Relaxed structures from a DFT study of these cases:
- N on O's site with added H near the interface of amorphous HfO2 on amorphous In3GaZn2O8
- N on O's site near the interface of amorphous HfO2 on amorphous In3GaZn2O8

They can include metastable forms and reference structures, such as a clean host or a free molecule. Learned potentials proposed many of the starting structures, and made any amorphous part.

A periodic cell (Ga10HHf40In30NO159Zn20, charge +4, net moment 2 μB), relaxed in HSE06:
261
Lattice="11 0 0 0 11 0 0 0 26.6804" pbc="T T T"
O 5.208 3.388 0.032
In 1.657 9.271 0.25
O 4.303 5.866 0.343
O 4.977 0.033 0.537
Ga 0.793 4.083 0.741
O 3.404 8.33 0.734
In 9.629 1.838 0.924
O 10.459 5.453 0.892
Zn 4.939 1.837 1.143
O 0.27 7.825 1.151
O 7.027 5.472 1.385
O 7.468 9.667 1.439
Zn 6.894 7.553 1.578
In 9.604 9.401 1.806
In 1.848 0.967 1.928
O 0.545 2.621 1.927
O 0.667 10.24 1.879
Zn 5.734 4.168 1.976
O 1.895 5.04 1.991
In 4.698 9.553 1.965
Zn 7.191 0.482 2.121
In 3.619 6.577 2.122
O 8.764 7.451 2.285
O 9.239 0.434 2.425
O 6.388 2.335 2.408
In 8.814 5.253 2.358
Ga 0.659 6.435 2.368
O 3.477 2.139 2.523
O 9.095 3.216 2.788
O 5.295 7.698 2.822
O 3.006 10.456 3.06
Zn 3.005 3.865 3.245
O 2.032 7.346 3.241
O 4.604 5.029 3.346
O 5.695 10.764 3.394
O 10.538 5.758 3.663
In 1.431 9.237 3.655
Zn 4.184 0.869 3.914
Zn 7.559 2.492 3.897
In 10.896 3.539 3.957
O 10.273 9.211 3.992
O 7.884 5.57 4.33
In 9.892 0.266 4.438
O 0.588 1.45 4.392
In 9.116 7.41 4.471
In 5.792 6.447 4.606
O 7.858 0.635 4.769
O 1.912 3.838 4.914
O 7.167 8.027 4.962
In 6.525 9.907 5.077
O 3.717 1.398 5.688
O 7.158 3.065 5.708
O 3.906 6.815 5.714
O 1.724 8.863 5.715
O 9.876 3.784 5.755
Ga 8.115 4.629 5.936
In 1.79 1.961 5.988
H 0.95 8.437 6.106
O 4.611 9.678 6.075
In 2.688 5.256 6.279
O 6.272 5.415 6.426
O 9.737 7.769 6.486
Ga 3.374 8.375 6.508
O 9.92 0.283 6.573
In 7.839 1.324 6.795
Zn 5.547 3.457 6.885
Ga 4.409 0.262 7.035
O 7.41 10.163 7.04
Zn 9.305 9.522 7.087
N 2.152 0.004 7.274
O 5.782 1.462 7.332
O 3.819 4.088 7.518
O 1.068 5.551 7.468
In 10.617 4.062 7.71
O 8.689 5.183 7.693
O 0.938 2.325 7.907
Zn 6.159 6.311 8.03
Ga 9.108 6.946 7.978
O 1.333 10.487 8.033
O 8.996 2.381 8.185
O 2.913 8.069 8.265
In 10.402 0.817 8.54
O 7.495 7.622 8.706
O 4.615 10.476 8.771
Zn 1.52 6.753 8.943
In 6.661 9.72 8.899
O 6.216 3.656 8.995
O 9.752 9.801 9.04
Zn 5.686 1.647 9.319
O 10.42 6.956 9.302
Zn 2.067 2.063 9.474
In 8.129 3.675 9.633
In 4.289 4.398 9.571
O 7.242 0.58 9.679
In 2.826 9.664 9.654
O 10.203 4.232 9.837
O 5.319 6.327 9.775
O 3.971 2.336 9.865
O 2.664 5.679 10.237
Ga 10.471 8.716 10.316
O 2.214 0.393 10.591
O 10.342 1.107 10.559
O 1.314 8.259 10.551
Ga 9.875 5.907 10.807
In 7.051 7.092 10.902
O 6.421 9.065 10.874
O 8.083 5.32 11.116
O 1.638 2.92 11.21
In 3.886 7.09 11.19
In 8.419 0.686 11.322
O 9.133 7.734 11.314
O 3.706 9.111 11.515
O 8.435 2.759 11.608
In 10.588 2.993 11.638
Zn 0.766 0.357 11.879
In 3.607 1.865 11.898
Ga 5.279 10.04 11.9
O 4.08 4.057 12.017
In 2.051 4.756 12.1
O 10.791 9.662 12.097
O 5.455 0.848 12.224
O 10.907 5.228 12.178
O 5.526 6.714 12.518
In 1.34 8.309 12.758
Zn 8.049 4.204 12.893
O 7.944 10.586 12.949
O 2.653 6.614 13.018
O 10.79 1.5 13.161
Ga 5.021 5.045 13.234
In 9.164 8.794 13.166
O 2.596 0.933 13.461
O 6.403 4.014 13.768
O 10.739 7.451 13.811
O 5.262 9.795 13.763
O 1.265 3.901 13.914
O 7.783 7.671 14.089
Zn 5.927 7.924 14.093
Hf 6.402 0.427 14.327
O 9.237 4.5 14.377
Hf 10.983 5.536 14.375
Zn 3.358 10.373 14.386
O 2.3 8.73 14.572
Hf 1.236 2.01 14.686
Zn 9.878 0.707 14.825
O 4.344 5.307 14.939
O 5.192 1.899 15.093
O 8.135 0.406 15.376
Hf 3.15 7.007 15.357
O 0.58 10.921 15.364
Zn 8.312 6.712 15.625
O 10.524 2.423 15.68
O 4.917 7.952 15.717
Hf 5.835 3.889 15.775
O 1.507 5.888 15.771
O 2.499 2.357 16.213
O 10.019 5.918 16.217
O 5.912 10.772 16.214
O 7.499 2.766 16.335
O 3.156 10.688 16.306
Hf 9.272 3.827 16.443
O 6.957 5.437 16.381
Hf 1.392 9.715 16.739
Hf 4.359 1.203 16.886
O 7.662 7.939 17.07
O 2.465 7.828 17.192
Hf 7.812 0.906 17.341
O 4.694 3.383 17.334
Hf 5.837 8.93 17.252
O 10.809 8.275 17.373
O 0.16 4.12 17.581
Hf 0.665 6.396 17.623
O 9.506 10.69 17.66
Hf 2.031 3.312 17.899
O 9.263 2.095 18.213
O 8.656 4.655 18.195
O 5.975 1.277 18.335
Hf 7.103 6.014 18.365
Hf 9.068 8.809 18.358
O 5.343 7.398 18.465
O 4.529 9.914 18.544
O 7.254 10.034 18.531
O 1.316 10.671 18.487
O 3.384 1.894 18.681
O 2.209 5.183 18.679
O 0.916 2.142 19.111
Hf 10.51 0.577 19.236
O 6.005 4.804 19.341
Hf 10.079 3.692 19.433
Hf 5.26 3 19.466
O 10.723 5.894 19.484
O 8.377 7.186 19.496
Hf 3.693 8.169 19.482
O 1.577 7.743 19.75
O 10.052 9.498 19.995
Hf 2.528 0.696 20.115
Hf 5.928 10.73 20.052
O 6.847 2.428 20.514
Hf 1.571 5.787 20.612
O 4.537 1.051 20.738
O 9.851 1.956 20.682
O 8.738 4.512 20.727
O 3.669 6.547 20.671
O 2.751 9.742 20.772
O 5.099 9.042 20.926
O 0.66 0.204 21.002
O 0.508 4.003 21.017
Hf 9.337 6.349 21.138
O 4.337 3.689 21.179
Hf 0.742 9.085 21.186
O 7.358 10.657 21.389
O 2.325 1.943 21.731
O 0.153 6.986 21.86
Hf 7.504 3.488 21.989
Hf 0.34 2.154 22.067
O 8.066 7.61 22.087
Hf 4.422 5.486 22.256
O 6.437 5.212 22.392
O 2.286 5.6 22.516
Hf 3.928 9.161 22.625
Hf 4.176 2.164 22.682
Hf 8.236 9.519 22.651
O 1.994 8.564 22.82
O 10.251 9.401 22.789
O 4.224 0.057 23.137
O 8.875 5.375 23.086
O 6.222 2.358 23.268
O 8.926 2.608 23.259
O 4.822 7.385 23.279
O 0.631 0.674 23.719
O 4.084 4.052 23.683
O 0.45 3.242 23.809
Hf 7.27 6.6 23.774
Hf 1.408 6.853 23.768
O 7.285 8.648 24.248
O 8.635 10.893 24.256
Hf 9.736 4.179 24.504
O 3.242 1.846 24.605
Hf 7.56 1.682 24.661
Hf 10.535 10.259 24.666
O 10.973 5.9 24.837
O 3.739 9.21 24.85
O 6.143 0.202 24.97
O 5.774 5.836 25.01
O 2.84 6.3 25.031
O 0.602 8.484 25.227
Hf 4.129 0.119 25.273
Hf 1.191 1.909 25.258
O 8.032 3.508 25.454
O 8.443 6.298 25.503
Hf 3.834 4.399 25.639
Hf 4.513 7.425 25.599
Hf 7.322 9.862 26.05
O 10.842 0.584 26.173
O 10.589 3.147 26.199
Hf 10.132 7.098 26.223
O 9.311 9.084 26.225
O 2.147 3.544 26.284
Zn 6.908 4.839 26.252
O 2.359 0.314 26.517
O 7.945 0.963 26.631
O 6.04 8.328 26.584

A periodic cell (Ga10HHf40In30NO159Zn20, charge +3, net moment 1 μB), relaxed in HSE06:
261
Lattice="11 0 0 0 11 0 0 0 26.6804" pbc="T T T"
O 5.205 3.395 0.019
O 4.282 5.875 0.339
In 1.642 9.291 0.26
O 4.965 0.03 0.544
Ga 0.777 4.098 0.74
O 3.392 8.349 0.738
In 9.618 1.846 0.938
O 10.438 5.46 0.887
Zn 4.931 1.846 1.127
O 0.255 7.837 1.148
O 7.004 5.47 1.382
O 7.468 9.669 1.428
Zn 6.881 7.565 1.581
In 9.596 9.398 1.821
O 0.521 2.642 1.919
O 0.667 10.249 1.896
In 1.819 0.989 1.991
Zn 5.723 4.17 2.005
O 1.877 5.066 1.984
In 4.662 9.575 2
Zn 7.183 0.478 2.135
In 3.593 6.583 2.122
O 8.756 7.444 2.264
O 9.225 0.432 2.435
O 6.357 2.332 2.432
In 8.791 5.25 2.361
Ga 0.636 6.451 2.376
O 3.464 2.171 2.486
O 9.07 3.209 2.781
O 5.268 7.705 2.803
O 3.005 10.5 3.116
O 2.009 7.371 3.241
Zn 2.972 3.875 3.254
O 4.574 5.038 3.345
O 5.708 10.767 3.398
O 10.519 5.758 3.663
In 1.424 9.26 3.686
Zn 4.249 0.95 3.899
Zn 7.551 2.493 3.919
In 10.857 3.537 3.987
O 10.26 9.204 3.989
O 0.602 1.448 4.342
O 7.85 5.56 4.312
In 9.892 0.269 4.448
In 9.092 7.397 4.474
In 5.765 6.49 4.601
O 7.861 0.663 4.803
O 1.866 3.839 4.908
O 7.157 8.072 4.885
In 6.516 9.943 5.123
O 3.912 1.661 5.627
O 7.033 3.046 5.721
O 9.759 3.753 5.741
O 3.848 6.836 5.667
O 1.71 8.948 5.752
In 1.84 1.91 5.966
Ga 7.983 4.629 5.96
H 0.944 8.514 6.146
O 4.604 9.686 6.077
In 2.657 5.265 6.266
O 6.275 5.507 6.39
O 9.709 7.743 6.483
Ga 3.357 8.386 6.512
O 9.953 0.258 6.553
Zn 5.22 3.099 6.556
In 7.83 1.32 6.845
Ga 4.327 0.205 7.137
Zn 9.328 9.508 7.092
O 7.442 10.144 7.059
N 2.37 0.267 7.227
O 5.76 1.352 7.4
O 1.027 5.554 7.436
O 3.854 4.114 7.463
In 10.579 4.045 7.678
O 8.652 5.157 7.711
O 0.932 2.418 7.915
Zn 6.148 6.281 8.032
Ga 9.099 6.918 7.981
O 1.577 10.735 8.126
O 9.022 2.336 8.202
O 2.888 8.037 8.252
In 10.538 0.79 8.488
O 7.504 7.605 8.727
Zn 1.516 6.721 8.926
In 6.673 9.683 8.919
O 4.662 10.349 8.863
O 9.844 9.789 9.014
O 6.232 3.598 9.143
O 10.422 6.936 9.296
Zn 5.723 1.65 9.369
Zn 2.059 2.049 9.466
In 4.316 4.365 9.522
In 8.153 3.653 9.645
In 2.794 9.672 9.633
O 7.262 0.538 9.696
O 3.956 2.316 9.833
O 10.204 4.234 9.838
O 5.328 6.312 9.769
O 2.682 5.649 10.215
Ga 10.49 8.692 10.307
O 10.386 1.092 10.528
O 1.324 8.23 10.555
O 2.277 0.398 10.695
Ga 9.886 5.896 10.811
In 7.058 7.066 10.907
O 6.463 9.042 10.927
O 8.102 5.31 11.149
O 1.644 2.918 11.211
In 3.888 7.075 11.158
In 8.475 0.658 11.298
O 9.152 7.724 11.311
O 3.69 9.082 11.52
O 8.472 2.73 11.627
In 10.605 2.978 11.612
Zn 0.767 0.345 11.877
In 3.6 1.837 11.88
Ga 5.26 10.023 11.871
O 4.08 4.025 12.031
In 2.068 4.746 12.091
O 10.802 9.652 12.094
O 5.456 0.828 12.221
O 10.928 5.229 12.182
O 5.518 6.692 12.513
In 1.361 8.306 12.749
Zn 8.065 4.184 12.892
O 2.658 6.601 13.027
O 7.99 10.603 12.962
O 10.812 1.493 13.161
Ga 5.025 5.022 13.226
In 9.174 8.786 13.156
O 2.638 0.956 13.516
O 6.42 4.012 13.774
O 10.755 7.454 13.816
O 5.271 9.786 13.752
O 1.277 3.902 13.923
O 7.787 7.674 14.09
Zn 5.927 7.914 14.068
Hf 6.411 0.416 14.302
O 9.246 4.508 14.383
Hf 10.997 5.536 14.366
Zn 3.376 10.367 14.385
O 2.309 8.728 14.577
Hf 1.249 2.013 14.679
Zn 9.88 0.707 14.804
O 4.354 5.296 14.938
O 5.218 1.897 15.097
Hf 3.159 6.996 15.344
O 8.137 0.417 15.377
O 0.576 10.914 15.371
Zn 8.322 6.706 15.616
O 10.526 2.417 15.681
O 4.926 7.942 15.708
Hf 5.846 3.887 15.772
O 1.517 5.885 15.776
O 2.505 2.354 16.221
O 10.031 5.92 16.219
O 5.917 10.764 16.206
O 7.511 2.775 16.349
O 3.164 10.684 16.311
Hf 9.287 3.828 16.437
O 6.961 5.44 16.38
Hf 1.401 9.713 16.73
Hf 4.367 1.202 16.877
O 7.668 7.935 17.067
O 2.475 7.82 17.195
Hf 5.842 8.925 17.239
Hf 7.816 0.907 17.334
O 4.702 3.381 17.334
O 10.815 8.274 17.375
O 0.166 4.116 17.585
Hf 0.672 6.397 17.619
O 9.507 10.688 17.661
Hf 2.037 3.309 17.901
O 9.269 2.09 18.221
O 8.662 4.654 18.195
O 5.979 1.274 18.333
Hf 7.109 6.011 18.36
Hf 9.071 8.808 18.353
O 5.347 7.394 18.46
O 4.534 9.906 18.541
O 7.256 10.029 18.527
O 1.317 10.668 18.487
O 3.39 1.893 18.682
O 2.213 5.181 18.683
O 0.923 2.138 19.115
Hf 10.513 0.576 19.234
O 6.008 4.804 19.337
Hf 10.08 3.69 19.433
Hf 5.263 2.998 19.464
O 10.725 5.893 19.485
O 8.379 7.186 19.495
Hf 3.694 8.165 19.471
O 1.577 7.742 19.75
O 10.051 9.497 19.995
Hf 5.927 10.724 20.044
Hf 2.53 0.695 20.111
O 6.85 2.434 20.515
Hf 1.57 5.787 20.61
O 4.54 1.047 20.738
O 9.857 1.955 20.687
O 8.74 4.511 20.727
O 3.669 6.545 20.668
O 2.753 9.74 20.766
O 5.1 9.04 20.924
O 0.663 0.202 21.003
O 0.51 4.003 21.019
Hf 9.334 6.35 21.137
O 4.338 3.69 21.178
Hf 0.743 9.086 21.184
O 7.358 10.657 21.381
O 2.327 1.942 21.729
O 0.149 6.99 21.859
Hf 7.501 3.495 21.992
Hf 0.343 2.154 22.071
O 8.066 7.612 22.086
Hf 4.416 5.488 22.258
O 6.431 5.217 22.39
O 2.28 5.608 22.516
Hf 3.928 9.164 22.622
Hf 8.236 9.523 22.647
Hf 4.173 2.164 22.684
O 1.992 8.568 22.818
O 10.25 9.406 22.79
O 4.22 0.059 23.139
O 8.866 5.376 23.084
O 6.217 2.361 23.267
O 8.921 2.61 23.26
O 4.822 7.389 23.274
O 0.626 0.679 23.726
O 4.075 4.053 23.681
O 0.446 3.245 23.81
Hf 7.26 6.608 23.776
Hf 1.399 6.861 23.769
O 7.277 8.657 24.238
O 8.627 10.9 24.252
Hf 9.732 4.181 24.504
O 3.236 1.849 24.607
Hf 7.554 1.688 24.665
Hf 10.526 10.261 24.67
O 10.962 5.908 24.836
O 3.733 9.212 24.846
O 6.132 0.212 24.978
O 5.76 5.838 25.007
O 2.832 6.306 25.022
O 0.598 8.491 25.229
Hf 4.117 0.12 25.282
Hf 1.185 1.908 25.272
O 8.021 3.519 25.447
O 8.429 6.31 25.497
Hf 3.823 4.405 25.638
Hf 4.504 7.432 25.606
Hf 7.316 9.866 26.049
O 10.83 0.582 26.179
O 10.576 3.147 26.194
Hf 10.116 7.105 26.225
O 9.303 9.09 26.215
O 2.131 3.559 26.279
Zn 6.885 4.834 26.255
O 2.348 0.326 26.522
O 7.938 0.976 26.632
O 6.043 8.324 26.566

A periodic cell (Ga10HHf40In30NO159Zn20, charge +2), relaxed in HSE06:
261
Lattice="11 0 0 0 11 0 0 0 26.6804" pbc="T T T"
O 5.223 3.375 0.01
O 4.297 5.843 0.31
In 1.656 9.317 0.284
O 4.881 0.04 0.532
Ga 0.803 4.091 0.729
O 3.405 8.337 0.708
In 9.621 1.843 0.94
O 10.462 5.472 0.87
Zn 4.849 1.846 1.123
O 0.245 7.867 1.158
O 7.01 5.462 1.364
O 7.493 9.67 1.409
Zn 6.881 7.564 1.583
In 9.623 9.399 1.838
O 0.708 10.264 1.945
O 0.487 2.689 1.96
Zn 5.745 4.147 2.002
O 1.893 5.064 1.958
In 4.672 9.577 1.992
Zn 7.192 0.475 2.115
In 3.611 6.57 2.079
In 8.795 5.249 2.338
O 8.752 7.456 2.276
In 1.689 1.04 2.413
Ga 0.641 6.443 2.352
O 9.252 0.422 2.463
O 3.422 2.183 2.508
O 6.297 2.293 2.457
O 9.034 3.205 2.757
O 5.265 7.702 2.784
O 3.051 10.486 3.126
O 2.03 7.33 3.214
Zn 2.989 3.904 3.288
O 4.588 5.042 3.321
O 5.768 10.732 3.405
O 10.515 5.747 3.629
In 1.506 9.206 3.715
Zn 4.343 0.966 3.876
Zn 7.543 2.474 3.919
In 10.845 3.572 3.976
O 10.296 9.186 4.049
O 7.836 5.557 4.283
O 0.64 1.441 4.35
In 9.881 0.273 4.51
In 9.03 7.389 4.456
In 5.708 6.483 4.624
O 7.903 0.702 4.859
O 1.844 3.882 4.907
O 7.105 8.039 4.905
In 6.516 9.923 5.181
O 3.83 1.56 5.571
O 7.03 3.059 5.702
O 9.765 3.728 5.72
O 3.796 6.858 5.661
O 1.704 8.992 5.754
Ga 8.003 4.628 5.91
In 1.859 2.006 6.057
O 4.582 9.709 6.108
In 2.566 5.336 6.286
O 6.197 5.424 6.365
O 9.72 7.658 6.416
Zn 10.89 9.111 6.367
Ga 3.317 8.412 6.514
O 10.321 10.921 6.526
H 2.04 10.465 6.551
Zn 5.369 3.445 6.795
In 7.615 1.355 6.895
Ga 4.283 0.288 7.076
O 7.333 10.291 7.052
N 2.298 0.213 7.207
O 5.592 1.557 7.465
O 3.699 4.135 7.49
O 0.949 5.621 7.467
O 8.642 5.228 7.612
In 10.528 4.075 7.684
O 0.871 2.467 7.898
Ga 9.056 7.005 7.944
O 8.979 2.28 8.134
Zn 6.309 5.982 8.156
O 2.818 8.116 8.268
In 10.424 0.69 8.422
O 1.556 10.946 8.391
O 7.468 7.554 8.743
O 6.238 3.979 8.859
Zn 1.449 6.802 8.948
In 6.922 9.703 8.932
O 4.693 10.463 8.9
O 10.341 7.017 9.309
Zn 5.433 1.326 9.436
Zn 1.965 1.944 9.493
In 4.226 4.4 9.528
O 9.385 9.952 9.479
O 7.206 0.709 9.691
In 8.029 3.485 9.668
In 2.812 9.737 9.65
O 10.065 4.234 9.805
O 5.253 6.329 9.825
O 3.909 2.374 9.866
O 2.593 5.704 10.23
Ga 10.364 8.71 10.396
O 10.501 1.158 10.454
O 1.227 8.328 10.576
Ga 9.78 5.877 10.789
O 2.364 0.398 10.872
In 6.997 7.061 10.914
O 6.487 9.082 10.911
O 8.004 5.259 11.143
In 8.604 0.494 11.156
O 1.62 2.949 11.205
In 3.847 7.088 11.173
O 9.094 7.663 11.402
O 3.683 9.083 11.524
O 8.454 2.638 11.605
In 10.575 2.991 11.569
Ga 5.249 10.045 11.834
Zn 0.763 0.354 11.89
In 3.571 1.892 11.933
O 4.044 4.078 12.034
In 2.014 4.778 12.083
O 5.417 0.848 12.213
O 10.861 5.221 12.159
O 10.739 9.698 12.183
O 5.49 6.726 12.547
In 1.319 8.34 12.762
Zn 8.049 4.126 12.864
O 7.985 10.632 12.915
O 2.612 6.627 13.045
O 10.821 1.526 13.147
Ga 5.012 5.049 13.23
In 9.127 8.8 13.209
O 2.663 1.021 13.602
O 5.263 9.809 13.73
O 6.397 4.013 13.759
O 10.73 7.461 13.834
O 1.26 3.936 13.928
Zn 5.892 7.945 14.07
O 7.748 7.724 14.164
Hf 6.419 0.428 14.255
O 9.205 4.517 14.377
Hf 10.961 5.544 14.356
Zn 3.378 10.386 14.382
O 2.285 8.757 14.589
Zn 9.871 0.726 14.746
Hf 1.237 2.048 14.685
O 4.341 5.306 14.946
O 5.222 1.9 15.088
Hf 3.136 7.003 15.333
O 8.143 0.406 15.35
O 0.562 10.937 15.372
Zn 8.307 6.691 15.624
O 10.497 2.425 15.675
O 4.894 7.962 15.709
Hf 5.839 3.883 15.759
O 1.494 5.905 15.77
O 2.499 2.377 16.226
O 10.016 5.911 16.221
O 5.929 10.765 16.184
O 7.505 2.767 16.337
O 3.159 10.692 16.316
Hf 9.271 3.83 16.433
O 6.954 5.428 16.386
Hf 1.391 9.726 16.708
Hf 4.376 1.2 16.864
O 7.664 7.922 17.082
O 2.476 7.822 17.204
Hf 5.844 8.928 17.225
Hf 7.822 0.893 17.308
O 4.712 3.376 17.332
O 10.81 8.271 17.367
O 0.166 4.11 17.583
Hf 0.671 6.398 17.618
O 9.511 10.676 17.655
Hf 2.038 3.307 17.909
O 9.266 2.077 18.22
O 8.655 4.644 18.199
O 5.988 1.266 18.318
Hf 7.104 6.009 18.363
O 5.343 7.389 18.441
Hf 9.072 8.799 18.353
O 4.542 9.905 18.524
O 7.263 10.026 18.518
O 1.315 10.665 18.479
O 3.395 1.886 18.674
O 2.216 5.185 18.673
O 0.923 2.129 19.114
Hf 10.513 0.565 19.231
O 6.005 4.803 19.346
Hf 10.084 3.676 19.426
Hf 3.678 8.16 19.43
Hf 5.275 2.986 19.451
O 10.724 5.883 19.481
O 8.384 7.174 19.497
O 1.563 7.733 19.735
O 10.051 9.49 19.997
Hf 5.941 10.715 20.035
Hf 2.537 0.685 20.102
O 6.858 2.419 20.51
Hf 1.575 5.781 20.604
O 3.67 6.554 20.643
O 4.551 1.04 20.719
O 9.862 1.944 20.688
O 8.749 4.495 20.723
O 2.761 9.726 20.741
O 5.116 9.032 20.893
O 0.672 0.19 20.997
O 0.519 3.997 21.01
Hf 9.35 6.331 21.132
O 4.333 3.674 21.151
Hf 0.752 9.078 21.178
O 7.368 10.641 21.382
O 2.337 1.927 21.724
O 0.162 6.978 21.856
Hf 7.528 3.467 21.99
Hf 0.353 2.142 22.075
O 8.091 7.601 22.079
Hf 4.441 5.481 22.217
O 6.456 5.186 22.373
O 2.304 5.601 22.497
Hf 3.958 9.133 22.596
Hf 8.261 9.512 22.645
Hf 4.192 2.16 22.666
O 2.017 8.553 22.799
O 10.273 9.395 22.791
O 4.221 0.045 23.101
O 8.889 5.353 23.08
O 4.872 7.348 23.226
O 6.239 2.34 23.265
O 8.947 2.587 23.261
O 4.109 4.059 23.648
O 0.619 0.679 23.715
O 0.474 3.232 23.807
Hf 7.281 6.586 23.759
Hf 1.423 6.85 23.762
O 7.298 8.637 24.226
O 8.65 10.881 24.257
Hf 9.768 4.159 24.5
O 3.296 1.877 24.597
Hf 7.573 1.668 24.671
Hf 10.559 10.249 24.678
O 10.989 5.887 24.824
O 3.828 9.164 24.777
O 6.164 0.188 24.982
O 5.796 5.821 24.996
O 2.862 6.283 24.998
Hf 4.122 0.091 25.23
O 0.618 8.462 25.221
Hf 1.218 1.86 25.287
O 8.051 3.504 25.446
O 8.455 6.315 25.484
Hf 3.84 4.366 25.61
Hf 4.536 7.404 25.586
Hf 7.347 9.84 26.032
O 2.292 0.187 26.234
O 10.801 0.582 26.188
O 10.607 3.139 26.201
Zn 6.903 4.812 26.244
Hf 10.144 7.104 26.203
O 9.33 9.082 26.206
O 2.155 3.526 26.279
O 7.938 0.974 26.647
O 6.064 8.311 26.56
